Relaxed surfaces of ZnBe2S3 (Cmc21)

Miller indices refer to the conventional cell with roughly a = 10.7 Å, b = 6.2 Å, c = 5.8 Å. A slab's termination, or an adsorbate's site, needn't be the most stable one. Unless it was free, the lattice is the bulk crystal's, which may come from another functional.

A (313) slab (28 Be, 42 S and 14 Zn atoms), relaxed in r2SCAN+rVV10 with the first 34 atoms held:
84
Lattice="10.6375 0 0 5.3147 10.8978 0 0 0 25.4695" pbc="T T F"
Be 5.282 0.331 11.396
Zn 8.903 0.332 11.401
Be 1.772 0.384 11.363
S 7.097 4.206 11.456
S 10.508 4.008 11.581
Be 5.359 5.38 11.649
S 3.68 4.115 11.743
Be 8.868 5.327 11.683
Zn 12.375 5.384 11.652
S 10.767 9.161 11.769
S 14.178 8.963 11.893
S 6.958 9.261 11.935
Be 5.279 8.634 13.038
Zn 8.9 8.636 13.042
Be 12.407 8.688 13.004
S 1.78 1.611 13.097
S 5.191 1.413 13.222
Be 3.55 2.732 13.324
Zn 7.058 2.789 13.294
Be 10.679 2.786 13.29
S 9 1.521 13.385
S 5.449 6.566 13.41
S 8.86 6.369 13.535
S 12.278 6.667 13.576
Be 7.09 6.093 14.645
Zn 3.583 6.041 14.683
Be 10.599 6.04 14.679
S 12.415 9.914 14.739
Zn 1.74 0.195 14.935
Be 5.361 0.191 14.931
S 5.188 9.717 14.863
Be 8.871 0.138 14.965
S 8.997 9.824 15.026
S 10.77 3.972 15.051
S 3.534 5.881 6.938
S 7.098 9.422 8.093
Be 4.827 5.31 8.248
Be 12.842 5.409 8.249
S 10.485 9.189 8.214
S 14.359 9.269 8.323
S 5.48 3.407 8.413
S 8.853 3.029 8.48
S 12.224 3.496 8.528
Zn 8.974 5.123 8.739
Zn 12.399 10.25 8.722
Be 8.828 10.197 8.777
Be 5.396 10.283 8.751
Zn 3.563 2.979 9.59
Be 7.052 2.984 9.643
Be 10.627 2.923 9.668
S 12.415 6.797 9.821
S 5.188 6.584 9.939
Be 14.199 7.941 9.94
Zn 6.967 8.026 9.899
Be 10.723 8.024 9.911
S 8.979 6.79 10.113
S 10.773 0.859 10.174
S 3.543 0.691 10.276
S 6.958 0.969 10.323
S 3.523 3.792 15.179
S 7.008 4.096 15.226
Be 8.814 8.126 16.143
Be 5.267 3.617 16.314
Zn 8.929 3.413 16.418
Be 1.806 3.465 16.362
S 7.024 7.301 16.38
S 5.527 1.563 16.525
S 10.486 7.084 16.51
S 14.195 7.343 16.704
Be 5.308 8.594 16.717
Zn 12.239 8.622 16.711
S 8.894 1.088 16.912
S 1.848 1.334 17.002
Be 6.968 0.55 17.52
Zn 3.958 0.256 17.554
Be 10.758 0.326 17.624
Zn 7.082 5.539 17.847
Be 10.599 5.478 17.791
Be 3.479 5.617 17.76
S 12.388 4.627 18.103
S 5.116 4.521 18.193
S 11.258 9.96 18.403
S 8.985 4.533 18.469
S 5.634 9.518 18.46

A (113) slab (24 Be, 36 S and 12 Zn atoms), relaxed in r2SCAN+rVV10 with the first 28 atoms held:
72
Lattice="6.14 0 0 3.0629 16.9865 0 0 0 24.6846" pbc="T T F"
S 4.96 12.047 10.271
Be 4.069 13.951 10.418
S 4.013 2.603 10.618
Zn 5.137 4.63 10.725
Zn 7.139 12.358 11.005
S 2.12 10.328 11.106
S 0.947 1.252 11.319
Be 2.066 3.034 11.303
S 5.195 8.843 11.441
Be 4.134 10.655 11.622
S 7.311 16.386 11.788
Be 5.074 1.334 11.924
S 1.892 7.051 12.095
Be 7.141 8.955 12.242
S 4.008 14.594 12.442
Zn 5.132 16.621 12.549
Zn 4.071 7.362 12.829
S 5.193 5.332 12.93
S 7.083 13.242 13.143
Be 8.201 15.024 13.127
S 2.127 3.847 13.265
Be 1.066 5.659 13.446
S 4.243 11.39 13.612
Be 5.069 13.325 13.748
S 4.964 2.055 13.919
Be 4.074 3.959 14.066
S 7.08 9.598 14.267
Zn 8.204 11.625 14.373
S 3.902 12.441 6.774
S 5.298 3.206 7.189
S 7.031 11.193 7.535
S 2.183 1.845 7.691
Zn 4.803 14.141 7.654
Zn 4.578 5.074 7.922
Be 8.375 12.561 7.934
S 4.21 9.349 8.077
Be 0.91 3.255 8.223
Be 5.067 11.187 8.192
S 4.989 0.035 8.354
Be 4.076 1.894 8.53
S 7.029 7.552 8.701
Zn 2.043 9.554 8.751
Zn 0.952 0.48 9.068
S 5.216 15.418 9.336
Be 5.186 8.151 9.398
S 3.974 6.324 9.56
S 8.279 13.835 9.61
Be 7.301 15.738 9.729
S 1.157 4.38 9.953
Be 1.884 6.411 10.037
S 2.14 0.369 14.762
Zn 0.982 2.411 14.754
S 3.99 8.267 14.969
Be 5.149 10.017 14.998
S 8.255 15.877 15.075
Be 4.143 0.803 15.44
S 1.19 6.398 15.436
Be 4.086 15.878 15.441
Be 1.995 8.41 15.737
Zn 5.112 6.527 15.798
S 4.97 14.074 15.825
Zn 7.231 14.136 16.011
S 4.005 4.585 16.155
Be 1.96 4.756 16.337
Be 4.152 12.36 16.611
S 8.27 12.298 16.716
Be 5.119 2.962 16.949
S 0.993 3.161 16.94
S 5.152 10.732 16.978
Be 7.146 10.548 17.223
S 4.288 1.269 17.339
S 1.867 8.902 17.65

A (023) slab (28 Be, 42 S and 14 Zn atoms), relaxed in r2SCAN+rVV10 with the first 33 atoms held:
84
Lattice="10.6334 0 0 5.3167 10.9008 0 0 0 25.1442" pbc="T T F"
Be 3.508 4.476 11.235
Be 7.126 4.476 11.235
Zn 10.633 4.534 11.204
S 8.726 8.165 11.413
S 12.541 8.165 11.413
S 5.317 8.46 11.456
Be 7.126 9.535 11.483
Zn 10.633 9.482 11.522
Be 14.141 9.535 11.483
S 3.41 2.404 11.609
S 7.224 2.404 11.609
S 10.633 2.317 11.894
Zn 5.317 1.938 12.845
Be 1.809 1.88 12.876
Be 8.825 1.88 12.876
S 3.41 5.569 13.054
S 7.224 5.569 13.054
S 10.633 5.864 13.098
Be 8.825 6.939 13.124
Be 12.442 6.939 13.124
Zn 5.317 6.886 13.163
S 7.224 10.709 13.25
S 14.043 10.709 13.25
S 10.633 10.622 13.535
Zn 5.317 10.243 14.487
Be 8.825 10.185 14.518
Be 12.442 10.185 14.518
S 1.907 2.973 14.696
S 8.726 2.973 14.696
S 5.317 3.268 14.739
Be 3.508 4.343 14.765
Be 7.126 4.343 14.765
Zn 10.633 4.29 14.804
S 5.317 10.196 6.97
S 3.367 2.455 8.042
S 7.266 2.455 8.042
S 10.633 2.802 8.022
Be 6.676 9.492 8.152
Be 14.591 9.492 8.152
S 7.255 7.566 8.251
S 14.011 7.566 8.251
S 10.633 7.256 8.41
Zn 5.317 3.43 8.577
Be 1.761 3.554 8.592
Be 8.872 3.554 8.592
Zn 10.633 9.367 8.558
Zn 5.317 7.162 9.412
Be 8.797 7.089 9.503
Be 12.47 7.089 9.503
Zn 10.633 1.182 9.668
Be 3.429 1.28 9.747
Be 7.204 1.28 9.747
S 5.317 0.233 9.807
S 7.229 10.754 9.788
S 14.038 10.754 9.788
S 8.719 5.014 10.014
S 12.548 5.014 10.014
S 5.317 4.95 10.265
S 8.752 8.089 14.93
S 12.515 8.089 14.93
S 5.317 8.054 15.19
Zn 5.317 1.471 16.19
Zn 10.633 7.567 16.248
Be 7.115 7.669 16.217
Be 14.152 7.669 16.217
S 3.4 0.314 16.331
S 7.233 0.314 16.331
S 10.633 0.808 16.481
Be 1.907 1.823 16.524
Be 8.726 1.823 16.524
S 3.458 5.567 16.519
S 7.175 5.567 16.519
S 10.633 5.274 16.97
Zn 5.317 4.338 17.22
Be 8.716 4.542 17.403
Be 12.55 4.542 17.403
Be 8.873 9.641 17.636
Be 12.394 9.641 17.636
Zn 5.317 9.779 17.669
S 2.672 2.886 18.123
S 7.962 2.886 18.123
S 7.214 8.619 18.082
S 14.053 8.619 18.082
S 10.633 8.85 18.188

A (203) slab (24 Be, 36 S and 12 Zn atoms), relaxed in r2SCAN+rVV10 with the first 27 atoms held:
72
Lattice="6.1424 0 0 -3.0712 16.9808 0 0 0 24.6815" pbc="T T F"
Be -0.999 12.286 10.415
S 5.191 0.935 10.618
Zn 4.136 3 10.711
Be 2.072 10.69 10.998
S 1.177 8.787 11.058
S -0.951 16.505 11.134
Be 0.999 1.299 11.327
S 4.022 6.929 11.53
Zn -1.065 8.993 11.623
Be 0.999 16.684 11.91
S 0.951 5.517 12.046
S 1.894 14.78 11.97
Be 2.072 7.292 12.239
S -0.951 12.922 12.442
Zn -2.006 14.986 12.535
Be -0.999 5.696 12.822
S 4.248 3.793 12.882
S 2.12 11.511 12.958
Be 0.999 13.286 13.151
S 0.951 1.935 13.354
Zn 2.006 3.999 13.447
Be -2.072 11.69 13.734
S -1.177 9.786 13.794
S 4.022 0.523 13.87
Be 5.143 2.298 14.063
S 2.12 7.928 14.266
Zn 1.065 9.992 14.359
S -0.863 10.769 6.772
S 4.262 1.76 7.146
S 2.16 9.468 7.414
Zn -1.587 12.558 7.632
S -2.147 16.877 7.768
Be 0.814 10.786 7.931
Be 4.751 3.377 7.984
Zn 2.248 1.609 8.184
S -1.162 7.743 8.22
Be 4.062 9.562 8.195
S 0.919 15.522 8.288
Be 5.172 0.243 8.526
S 2.143 5.887 8.707
Zn 1.054 7.912 8.744
Be -0.969 15.775 9.076
S -1.949 13.861 9.303
S 5.216 4.587 9.385
Be 3.985 6.437 9.418
S 0.941 11.934 9.689
Zn 1.875 14.097 9.726
Be 1.127 4.773 10.043
S 1.908 2.787 10.128
S 4.022 10.534 10.228
Be 2.096 0.731 14.697
S -1.943 15.801 14.713
S -0.921 6.54 14.77
Be 4.039 8.269 15.041
S 0.953 13.991 15.172
Be -1.038 14.199 15.425
Zn 2.015 16.181 15.528
S 1.893 4.807 15.661
Be 0.999 6.791 15.716
Zn 4.135 4.856 15.761
S -2.14 12.518 15.775
Be 1.979 12.49 15.997
S 5.205 2.909 16.157
Be 1.103 3.074 16.311
Zn -1.109 10.627 16.61
S 2.078 1.411 16.666
S 1.148 10.805 16.658
Be 4.072 1.303 17.002
S 3.996 8.773 17.076
Be 2.018 8.925 17.2
S 0.906 7.426 17.587
S 1.835 16.679 17.652
